Relaxed structures from a DFT study of ZrCp(NMe2)3 adsorbed on bare rutile SnO2(110)

They can include metastable forms and reference structures, such as a clean host or a free molecule. Learned potentials proposed many of the starting structures, and made any amorphous part.

A slab (C11H23N3O96Sn48Zr), relaxed in r2SCAN+rVV10 with the first 72 atoms held:
182
Lattice="11.7086 0 0 4.0184 10.9974 0 0 0 37" pbc="T T F"
O 7.163 0.916 5
O 9.784 2.749 5
O 12.405 4.582 5
O 3.318 6.415 5
O 5.939 8.248 5
O 8.56 10.081 5
Sn 5.852 0 6.164
Sn 8.473 1.833 6.164
Sn 11.095 3.666 6.164
Sn 13.716 5.498 6.164
Sn 4.628 7.331 6.164
Sn 7.25 9.164 6.164
O 9.682 0.104 6.285
O 4.644 1.728 6.286
O 12.303 1.937 6.285
O 7.265 3.561 6.286
O 3.216 3.77 6.285
O 9.886 5.394 6.286
O 5.837 5.603 6.285
O 12.507 7.226 6.286
O 8.458 7.436 6.285
O 3.42 9.059 6.286
O 11.079 9.269 6.285
O 6.041 10.892 6.286
Sn 11.706 0 6.57
Sn 2.619 1.833 6.57
Sn 5.24 3.666 6.57
Sn 7.861 5.498 6.57
Sn 10.482 7.331 6.57
Sn 13.104 9.164 6.57
O 7.163 0.916 7.616
O 9.784 2.749 7.616
O 12.405 4.582 7.616
O 3.318 6.415 7.616
O 5.939 8.248 7.616
O 8.56 10.08 7.616
O 11.706 0 8.556
O 2.619 1.833 8.556
O 5.24 3.666 8.556
O 7.861 5.499 8.556
O 10.482 7.332 8.556
O 13.103 9.165 8.556
Sn 7.163 0.916 9.634
Sn 9.784 2.749 9.634
Sn 12.405 4.582 9.634
Sn 3.317 6.415 9.634
Sn 5.939 8.248 9.634
Sn 8.56 10.081 9.634
O 9.226 0.756 9.745
O 5.099 1.077 9.744
O 11.848 2.589 9.745
O 7.72 2.91 9.744
O 2.76 4.421 9.745
O 10.341 4.743 9.744
O 5.381 6.254 9.745
O 12.962 6.576 9.744
O 8.002 8.087 9.745
O 3.875 8.409 9.744
O 10.623 9.92 9.745
O 6.496 10.242 9.744
Sn 1.308 0.916 9.898
Sn 3.929 2.749 9.898
Sn 6.551 4.582 9.898
Sn 9.172 6.415 9.898
Sn 11.793 8.248 9.898
Sn 14.414 10.081 9.898
O 11.706 0 11.166
O 2.619 1.833 11.166
O 5.24 3.666 11.166
O 7.861 5.498 11.166
O 10.482 7.331 11.166
O 13.104 9.164 11.166
O 7.174 0.901 11.722
O 9.791 2.73 11.719
O 12.428 4.602 11.727
O 8.518 10.075 11.739
O 3.325 6.468 11.779
O 5.893 8.267 11.787
Sn 8.466 1.836 12.987
Sn 11.101 3.677 12.957
Sn 2.03 5.525 13.036
Sn 9.853 10.993 12.967
O 3.188 3.842 13.143
Sn 4.632 7.336 13.13
Sn 7.219 9.15 13.06
O 11.031 9.322 13.141
Sn 0.006 0.011 13.211
O 9.647 0.156 13.23
O 4.687 1.678 13.151
Sn 2.632 1.857 13.207
O 12.268 1.992 13.173
O 7.305 3.505 13.166
Sn 5.242 3.675 13.245
O 9.924 5.34 13.162
Sn 7.858 5.501 13.248
O 5.803 5.658 13.186
O 12.53 7.178 13.199
Sn 10.459 7.334 13.237
O 8.404 7.488 13.157
Sn 13.079 9.159 13.202
O 6.074 10.856 13.226
O 3.438 9.029 13.293
O 7.159 0.896 14.334
O 9.796 2.747 14.321
O 12.406 4.55 14.32
O 8.591 10.067 14.35
O 3.312 6.417 14.469
O 5.94 8.257 14.495
O 2.673 1.924 15.233
O 11.721 0.077 15.326
O 5.245 3.665 15.279
O 7.879 5.5 15.284
O 10.397 7.374 15.278
O 12.967 9.187 15.271
Sn 7.119 0.952 16.313
Sn 9.749 2.807 16.292
Sn 12.399 4.572 16.29
Sn 8.583 10.066 16.326
O 12.929 6.549 16.437
Sn 14.317 10.136 16.399
Sn 1.427 1.002 16.534
Sn 3.279 6.384 16.527
O 6.526 10.266 16.502
O 5.104 1.012 16.63
O 11.795 2.594 16.636
O 7.747 2.863 16.599
O 2.681 4.425 16.646
O 10.398 4.71 16.639
Sn 5.946 8.275 16.574
O 9.184 0.809 16.654
Sn 3.962 2.773 16.731
Sn 6.551 4.603 16.676
O 5.317 6.324 16.675
Sn 9.159 6.418 16.745
O 7.997 8.17 16.73
Sn 11.726 8.204 16.654
O 3.844 8.478 16.688
O 10.64 9.987 16.734
O 2.598 1.823 17.897
O 5.308 3.623 17.898
O 7.874 5.455 17.903
O 10.515 7.324 17.937
O 13.355 9.066 17.945
O 15.534 10.834 18.159
H 10.932 1.787 18.518
N 2.989 6.52 18.788
N 5.682 8.546 18.822
H 12.976 5.279 18.949
H 12.583 6.999 18.941
H 6.028 10.667 18.912
Zr 3.366 8.703 19.026
C 11.062 0.845 19.085
H 4.762 5.355 19.09
H 6.157 6.474 19.059
H 7.451 9.663 19.174
H 8.843 0.337 19.318
C 13.319 6.275 19.27
C 6.371 9.744 19.352
H 3.286 4.559 19.515
C 3.795 5.527 19.534
C 6.316 7.419 19.552
H 7.399 7.561 19.581
C 9.755 0.651 19.802
H 1.348 1.487 19.971
C 12.02 1.253 20.169
H 13.328 6.254 20.364
H 6.239 9.805 20.439
H 3.902 5.842 20.579
H 5.954 7.364 20.585
H 12.628 8.809 20.631
N 14.707 8.797 21.021
C 9.909 1.105 21.061
C 11.305 1.466 21.289
C 13.324 8.814 21.474
H 9.118 1.224 21.79
H 4.947 8.834 21.816
H 13.106 7.941 22.103
C 3.908 8.853 22.146
H 13.124 9.717 22.064
H 11.684 1.882 22.213
H 3.755 9.777 22.72
H 3.751 8.005 22.827

A slab (C11H23N3O96Sn48Zr), relaxed in r2SCAN+rVV10 with the first 72 atoms held:
182
Lattice="11.7086 0 0 4.0184 10.9974 0 0 0 37" pbc="T T F"
O 7.163 0.916 5
O 9.784 2.749 5
O 12.405 4.582 5
O 3.318 6.415 5
O 5.939 8.248 5
O 8.56 10.081 5
Sn 5.852 0 6.164
Sn 8.473 1.833 6.164
Sn 11.095 3.666 6.164
Sn 13.716 5.498 6.164
Sn 4.628 7.331 6.164
Sn 7.25 9.164 6.164
O 9.682 0.104 6.285
O 4.644 1.728 6.286
O 12.303 1.937 6.285
O 7.265 3.561 6.286
O 3.216 3.77 6.285
O 9.886 5.394 6.286
O 5.837 5.603 6.285
O 12.507 7.226 6.286
O 8.458 7.436 6.285
O 3.42 9.059 6.286
O 11.079 9.269 6.285
O 6.041 10.892 6.286
Sn 11.706 0 6.57
Sn 2.619 1.833 6.57
Sn 5.24 3.666 6.57
Sn 7.861 5.498 6.57
Sn 10.482 7.331 6.57
Sn 13.104 9.164 6.57
O 7.163 0.916 7.616
O 9.784 2.749 7.616
O 12.405 4.582 7.616
O 3.318 6.415 7.616
O 5.939 8.248 7.616
O 8.56 10.08 7.616
O 11.706 0 8.556
O 2.619 1.833 8.556
O 5.24 3.666 8.556
O 7.861 5.499 8.556
O 10.482 7.332 8.556
O 13.103 9.165 8.556
Sn 7.163 0.916 9.634
Sn 9.784 2.749 9.634
Sn 12.405 4.582 9.634
Sn 3.317 6.415 9.634
Sn 5.939 8.248 9.634
Sn 8.56 10.081 9.634
O 9.226 0.756 9.745
O 5.099 1.077 9.744
O 11.848 2.589 9.745
O 7.72 2.91 9.744
O 2.76 4.421 9.745
O 10.341 4.743 9.744
O 5.381 6.254 9.745
O 12.962 6.576 9.744
O 8.002 8.087 9.745
O 3.875 8.409 9.744
O 10.623 9.92 9.745
O 6.496 10.242 9.744
Sn 1.308 0.916 9.898
Sn 3.929 2.749 9.898
Sn 6.551 4.582 9.898
Sn 9.172 6.415 9.898
Sn 11.793 8.248 9.898
Sn 14.414 10.081 9.898
O 11.706 0 11.166
O 2.619 1.833 11.166
O 5.24 3.666 11.166
O 7.861 5.498 11.166
O 10.482 7.331 11.166
O 13.104 9.164 11.166
O 7.169 0.914 11.727
O 9.824 2.745 11.747
O 3.289 6.395 11.735
O 5.931 8.267 11.72
O 8.549 10.097 11.729
O 12.417 4.559 11.766
Sn 5.858 0.001 12.993
Sn 8.484 1.838 12.982
Sn 4.62 7.324 12.957
Sn 7.251 9.164 12.99
O 7.318 3.509 13.149
Sn 11.113 3.679 13.065
Sn 13.694 5.478 13.067
O 9.643 0.153 13.185
O 4.688 1.676 13.169
Sn 2.633 1.836 13.216
O 12.277 1.977 13.247
Sn 5.26 3.669 13.235
O 3.191 3.818 13.206
O 9.922 5.34 13.181
O 5.802 5.661 13.161
O 12.535 7.163 13.174
O 8.413 7.493 13.163
O 3.454 9.008 13.176
Sn 13.093 9.151 13.219
O 11.034 9.323 13.155
O 6.071 10.842 13.218
Sn 15.714 10.991 13.218
Sn 7.864 5.5 13.256
Sn 10.476 7.328 13.252
O 3.335 6.44 14.326
O 5.927 8.252 14.329
O 8.552 10.094 14.348
O 7.16 0.933 14.35
O 9.781 2.734 14.362
O 12.401 4.552 14.481
O 13.055 9.147 15.248
O 2.692 1.817 15.287
O 5.335 3.642 15.273
O 7.856 5.495 15.302
O 10.446 7.353 15.287
O 15.684 10.965 15.312
Sn 7.157 0.931 16.336
Sn 9.777 2.763 16.334
Sn 3.319 6.423 16.294
Sn 5.953 8.219 16.304
Sn 8.581 10.06 16.33
Sn 1.332 0.901 16.485
O 2.787 4.451 16.476
O 9.225 0.79 16.61
Sn 4.003 2.797 16.62
Sn 12.433 4.586 16.584
O 13.021 6.564 16.557
O 7.955 8.144 16.65
O 3.913 8.387 16.634
O 10.605 9.991 16.637
Sn 14.325 10.019 16.606
O 5.096 1.026 16.711
O 7.768 2.847 16.715
O 10.377 4.668 16.661
O 5.329 6.299 16.654
Sn 9.169 6.405 16.725
Sn 11.767 8.235 16.705
O 6.513 10.214 16.677
O 11.798 2.539 16.759
Sn 6.572 4.593 16.768
O 2.475 1.913 17.913
O 5.2 3.68 17.927
O 7.876 5.505 17.948
O 10.461 7.359 17.907
O 13.111 9.153 17.904
O 4.071 10.96 17.979
H 10.009 1.505 18.669
H 4.801 9.182 18.768
N 12.77 4.572 18.851
H 3.174 4.954 18.879
H 13.837 6.424 18.855
C 4.517 10.206 19.099
C 2.237 5.396 19.228
H 10.684 4.661 19.282
H 11.502 6.213 19.355
H 6.7 10.833 19.407
H 9.338 2.919 19.547
C 9.914 1.983 19.641
Zr 1.429 2.469 19.57
C 11.611 5.149 19.576
H 4.179 1.817 19.838
H 14.193 9.672 19.934
C 5.722 10.711 19.853
N 11.217 2.204 20.22
C 15.205 9.976 20.173
H 9.313 1.298 20.255
H 2.294 5.471 20.318
H 4.831 3.228 20.645
H 11.749 5.025 20.658
C 4.134 2.391 20.767
N 2.776 2.857 21.04
C 5.458 10.576 21.178
C 4.085 10.138 21.374
H 4.494 1.747 21.582
C 11.102 2.476 21.639
H 10.486 3.364 21.841
H 6.177 10.722 21.974
H 12.083 2.634 22.099
H 10.648 1.623 22.163
H 3.487 4.432 22.235
C 2.736 3.631 22.26
H 15.337 9.973 22.34
H 1.762 4.101 22.407
H 2.953 3.01 23.142

A slab (C11H23N3O96Sn48Zr), relaxed in r2SCAN+rVV10 with the first 72 atoms held:
182
Lattice="11.7086 0 0 4.0184 10.9974 0 0 0 37" pbc="T T F"
O 7.163 0.916 5
O 9.784 2.749 5
O 12.405 4.582 5
O 3.318 6.415 5
O 5.939 8.248 5
O 8.56 10.081 5
Sn 5.852 0 6.164
Sn 8.473 1.833 6.164
Sn 11.095 3.666 6.164
Sn 13.716 5.498 6.164
Sn 4.628 7.331 6.164
Sn 7.25 9.164 6.164
O 9.682 0.104 6.285
O 4.644 1.728 6.286
O 12.303 1.937 6.285
O 7.265 3.561 6.286
O 3.216 3.77 6.285
O 9.886 5.394 6.286
O 5.837 5.603 6.285
O 12.507 7.226 6.286
O 8.458 7.436 6.285
O 3.42 9.059 6.286
O 11.079 9.269 6.285
O 6.041 10.892 6.286
Sn 11.706 0 6.57
Sn 2.619 1.833 6.57
Sn 5.24 3.666 6.57
Sn 7.861 5.498 6.57
Sn 10.482 7.331 6.57
Sn 13.104 9.164 6.57
O 7.163 0.916 7.616
O 9.784 2.749 7.616
O 12.405 4.582 7.616
O 3.318 6.415 7.616
O 5.939 8.248 7.616
O 8.56 10.08 7.616
O 11.706 0 8.556
O 2.619 1.833 8.556
O 5.24 3.666 8.556
O 7.861 5.499 8.556
O 10.482 7.332 8.556
O 13.103 9.165 8.556
Sn 7.163 0.916 9.634
Sn 9.784 2.749 9.634
Sn 12.405 4.582 9.634
Sn 3.317 6.415 9.634
Sn 5.939 8.248 9.634
Sn 8.56 10.081 9.634
O 9.226 0.756 9.745
O 5.099 1.077 9.744
O 11.848 2.589 9.745
O 7.72 2.91 9.744
O 2.76 4.421 9.745
O 10.341 4.743 9.744
O 5.381 6.254 9.745
O 12.962 6.576 9.744
O 8.002 8.087 9.745
O 3.875 8.409 9.744
O 10.623 9.92 9.745
O 6.496 10.242 9.744
Sn 1.308 0.916 9.898
Sn 3.929 2.749 9.898
Sn 6.551 4.582 9.898
Sn 9.172 6.415 9.898
Sn 11.793 8.248 9.898
Sn 14.414 10.081 9.898
O 11.706 0 11.166
O 2.619 1.833 11.166
O 5.24 3.666 11.166
O 7.861 5.498 11.166
O 10.482 7.331 11.166
O 13.104 9.164 11.166
O 12.371 4.576 11.719
O 3.333 6.418 11.72
O 5.931 8.234 11.72
O 8.578 10.11 11.719
O 7.175 0.966 11.772
O 9.734 2.754 11.772
Sn 5.881 0.028 13.038
Sn 11.058 3.649 13.038
Sn 13.703 5.501 12.957
Sn 4.624 7.337 13.026
Sn 7.252 9.177 12.957
O 12.253 1.988 13.122
O 3.169 3.826 13.103
O 12.54 7.175 13.139
O 8.421 7.498 13.103
O 11.049 9.334 13.122
O 6.079 10.844 13.139
Sn 11.702 0.005 13.246
O 9.647 0.154 13.163
O 4.665 1.679 13.164
Sn 2.598 1.839 13.233
Sn 8.472 1.835 13.152
O 7.284 3.534 13.247
Sn 5.218 3.661 13.198
O 9.925 5.357 13.165
Sn 7.874 5.518 13.198
O 5.8 5.656 13.181
Sn 10.484 7.354 13.234
O 3.457 9.006 13.153
Sn 13.101 9.17 13.247
O 12.442 4.555 14.298
O 3.29 6.401 14.333
O 5.961 8.269 14.333
O 8.575 10.036 14.298
O 7.153 0.898 14.465
O 9.804 2.755 14.464
O 5.118 3.678 15.225
O 7.893 5.617 15.226
O 0.01 0.01 15.264
O 2.541 1.878 15.253
O 10.467 7.422 15.255
O 13.09 9.156 15.265
Sn 6.516 4.633 16.341
Sn 12.429 4.551 16.267
Sn 3.287 6.431 16.333
Sn 5.934 8.283 16.333
Sn 8.583 10.049 16.267
O 5.047 1.025 16.388
O 10.41 4.776 16.393
O 5.359 6.286 16.404
O 7.693 2.95 16.479
O 3.91 8.356 16.539
O 9.176 0.831 16.65
Sn 7.11 0.967 16.577
Sn 3.897 2.707 16.634
Sn 9.755 2.819 16.576
O 2.752 4.451 16.628
Sn 9.223 6.431 16.637
O 12.958 6.488 16.576
O 7.978 8.106 16.628
O 6.582 10.217 16.572
Sn 1.306 0.919 16.71
O 11.836 2.668 16.678
Sn 11.791 8.252 16.715
O 10.554 9.96 16.687
Sn 14.406 10.092 16.655
O 5.469 3.555 17.823
O 7.886 5.24 17.824
O 2.645 1.841 17.899
O 10.465 7.309 17.902
O 13.168 9.089 17.867
O 4.074 10.899 17.862
H 3.791 6.214 18.443
H 5.971 7.73 18.431
N 6.85 1.277 18.789
N 9.567 3.156 18.788
H 8.633 0.1 18.887
H 10.11 1.086 18.881
H 11.34 4.349 18.888
H 9.18 10.966 18.864
H 4.736 1.679 18.997
H 9.85 5.285 19.033
Zr 7.129 3.747 19.148
C 5.487 0.942 19.257
H 11.387 2.187 19.287
C 10.312 4.336 19.278
N 5.697 5.805 19.266
C 7.704 0.235 19.415
C 10.311 2.017 19.384
H 3.916 4.747 19.433
C 4.308 5.761 19.378
C 6.215 7.095 19.37
H 7.302 7.115 19.43
H 11.215 10.265 19.382
H 3.882 6.398 20.168
H 5.76 7.72 20.153
H 5.487 0.826 20.344
H 10.093 1.888 20.445
H 10.416 4.273 20.366
H 7.933 0.461 20.458
H 6.907 1.558 21.545
C 6.987 2.627 21.481
H 9.176 2.952 21.532
H 4.857 3.284 21.463
C 8.184 3.362 21.472
C 5.907 3.538 21.453
C 7.856 4.739 21.45
C 6.452 4.839 21.498
H 8.554 5.563 21.458
H 5.893 5.752 21.582

A slab (C11H23N3O96Sn48Zr), relaxed in r2SCAN+rVV10 with the first 72 atoms held:
182
Lattice="11.7086 0 0 4.0184 10.9974 0 0 0 37" pbc="T T F"
O 7.163 0.916 5
O 9.784 2.749 5
O 12.405 4.582 5
O 3.318 6.415 5
O 5.939 8.248 5
O 8.56 10.081 5
Sn 5.852 0 6.164
Sn 8.473 1.833 6.164
Sn 11.095 3.666 6.164
Sn 13.716 5.498 6.164
Sn 4.628 7.331 6.164
Sn 7.25 9.164 6.164
O 9.682 0.104 6.285
O 4.644 1.728 6.286
O 12.303 1.937 6.285
O 7.265 3.561 6.286
O 3.216 3.77 6.285
O 9.886 5.394 6.286
O 5.837 5.603 6.285
O 12.507 7.226 6.286
O 8.458 7.436 6.285
O 3.42 9.059 6.286
O 11.079 9.269 6.285
O 6.041 10.892 6.286
Sn 11.706 0 6.57
Sn 2.619 1.833 6.57
Sn 5.24 3.666 6.57
Sn 7.861 5.498 6.57
Sn 10.482 7.331 6.57
Sn 13.104 9.164 6.57
O 7.163 0.916 7.616
O 9.784 2.749 7.616
O 12.405 4.582 7.616
O 3.318 6.415 7.616
O 5.939 8.248 7.616
O 8.56 10.08 7.616
O 11.706 0 8.556
O 2.619 1.833 8.556
O 5.24 3.666 8.556
O 7.861 5.499 8.556
O 10.482 7.332 8.556
O 13.103 9.165 8.556
Sn 7.163 0.916 9.634
Sn 9.784 2.749 9.634
Sn 12.405 4.582 9.634
Sn 3.317 6.415 9.634
Sn 5.939 8.248 9.634
Sn 8.56 10.081 9.634
O 9.226 0.756 9.745
O 5.099 1.077 9.744
O 11.848 2.589 9.745
O 7.72 2.91 9.744
O 2.76 4.421 9.745
O 10.341 4.743 9.744
O 5.381 6.254 9.745
O 12.962 6.576 9.744
O 8.002 8.087 9.745
O 3.875 8.409 9.744
O 10.623 9.92 9.745
O 6.496 10.242 9.744
Sn 1.308 0.916 9.898
Sn 3.929 2.749 9.898
Sn 6.551 4.582 9.898
Sn 9.172 6.415 9.898
Sn 11.793 8.248 9.898
Sn 14.414 10.081 9.898
O 11.706 0 11.166
O 2.619 1.833 11.166
O 5.24 3.666 11.166
O 7.861 5.498 11.166
O 10.482 7.331 11.166
O 13.104 9.164 11.166
O 7.175 0.9 11.722
O 9.794 2.731 11.727
O 12.405 4.587 11.723
O 3.329 6.454 11.745
O 8.53 10.06 11.742
O 5.924 8.268 11.771
Sn 8.472 1.83 12.988
Sn 11.097 3.674 12.988
Sn 2.013 5.503 12.976
Sn 9.855 10.99 12.965
Sn 4.649 7.343 13.063
Sn 7.228 9.154 13.075
Sn 0.017 0.014 13.195
O 9.649 0.147 13.234
O 4.68 1.671 13.166
O 12.269 2.001 13.155
O 7.305 3.499 13.163
O 3.185 3.836 13.161
O 9.926 5.34 13.164
O 5.8 5.655 13.19
O 12.535 7.168 13.172
Sn 10.467 7.331 13.244
O 8.408 7.484 13.189
Sn 13.086 9.15 13.197
O 11.037 9.32 13.153
O 6.087 10.853 13.189
Sn 2.626 1.85 13.252
Sn 5.245 3.663 13.255
Sn 7.859 5.493 13.257
O 3.446 9.022 13.255
O 7.153 0.903 14.327
O 9.79 2.748 14.338
O 12.419 4.573 14.35
O 3.291 6.425 14.351
O 8.6 10.069 14.358
O 5.91 8.265 14.488
O 0.062 0.076 15.247
O 2.611 1.899 15.299
O 5.249 3.635 15.297
O 7.89 5.462 15.293
O 10.47 7.342 15.29
O 13.018 9.126 15.268
Sn 7.129 0.936 16.302
Sn 9.76 2.798 16.315
Sn 12.419 4.551 16.337
Sn 3.329 6.354 16.315
Sn 8.588 10.052 16.335
Sn 14.378 10.156 16.324
O 6.55 10.243 16.531
O 9.194 0.795 16.562
O 10.41 4.708 16.629
O 5.329 6.296 16.579
Sn 5.934 8.268 16.58
Sn 1.365 0.94 16.696
O 5.12 0.998 16.659
O 11.781 2.591 16.73
O 7.753 2.835 16.683
O 2.719 4.449 16.687
Sn 6.55 4.579 16.715
Sn 9.18 6.41 16.732
O 13.015 6.532 16.659
O 8.001 8.142 16.69
Sn 11.769 8.199 16.698
O 3.774 8.359 16.741
O 10.655 9.972 16.72
Sn 3.946 2.742 16.765
O 5.245 3.684 17.935
O 7.908 5.439 17.904
O 10.522 7.32 17.946
O 13.333 9.16 17.941
O 3.996 10.807 17.87
O 2.617 1.807 17.961
N 5.601 8.421 18.793
H 9.972 1.245 18.989
Zr 3.363 9.106 18.971
H 6.416 10.384 19.034
H 5.124 6.363 19.144
H 6.851 6.709 19.097
H 8.526 0.249 19.158
H 7.595 9.055 19.173
H 12.809 7.09 19.309
C 5.881 7.1 19.413
C 6.563 9.367 19.391
C 9.312 0.767 19.704
H 11.86 2 19.766
H 13.627 5.742 20.114
C 13.387 6.813 20.189
N 2.9 7.604 20.322
H 8.87 1.515 20.372
H 5.894 7.204 20.499
H 6.458 9.359 20.481
N 14.091 10.766 20.489
C 12.084 1.316 20.569
H 2.51 1.532 20.743
H 12.386 9.566 20.742
C 1.591 1.076 21.084
H 12.738 6.941 21.068
C 11.064 0.505 21.325
C 13.113 10.083 21.366
H 3.921 6.198 21.53
C 3.568 7.238 21.553
H 4.426 7.884 21.75
H 10.488 1.211 21.956
H 13.611 9.354 21.997
H 12.593 10.822 21.989
C 1.475 0.067 22.137
C 4.213 10.671 22.258
H 2.88 7.325 22.409
H 6.321 10.705 22.735
H 3.815 9.975 22.981

The free adsorbate (C11H23N3Zr), relaxed in r2SCAN+rVV10:
38
C11H23N3Zr
Zr -0.008 0.011 0.222
C -0.895 1.034 2.44
C 0.507 1.202 2.468
C 1.1 -0.08 2.557
C 0.064 -1.04 2.586
C -1.17 -0.35 2.51
H -1.628 1.824 2.367
H 1.04 2.14 2.43
H 2.159 -0.284 2.597
H 0.187 -2.111 2.647
H -2.149 -0.804 2.518
C -0.764 2.957 -0.406
N -0.949 1.565 -0.753
C -1.98 1.418 -1.761
H -0.466 3.549 -1.284
H -1.686 3.411 -0.009
H 0.019 3.075 0.347
H -1.718 1.964 -2.679
H -2.947 1.816 -1.416
H -2.114 0.368 -2.022
C -0.186 -2.707 -1.371
N -0.855 -1.673 -0.611
C -2.221 -2.043 -0.313
H -0.151 -3.662 -0.823
H -0.707 -2.902 -2.32
H 0.836 -2.409 -1.606
H -2.785 -2.249 -1.235
H -2.284 -2.947 0.315
H -2.743 -1.236 0.208
C 2.46 1.005 -1.473
N 1.881 0.008 -0.599
C 2.868 -0.962 -0.18
H 1.701 1.724 -1.784
H 2.881 0.544 -2.379
H 3.278 1.555 -0.983
H 2.421 -1.725 0.465
H 3.304 -1.485 -1.044
H 3.7 -0.5 0.374
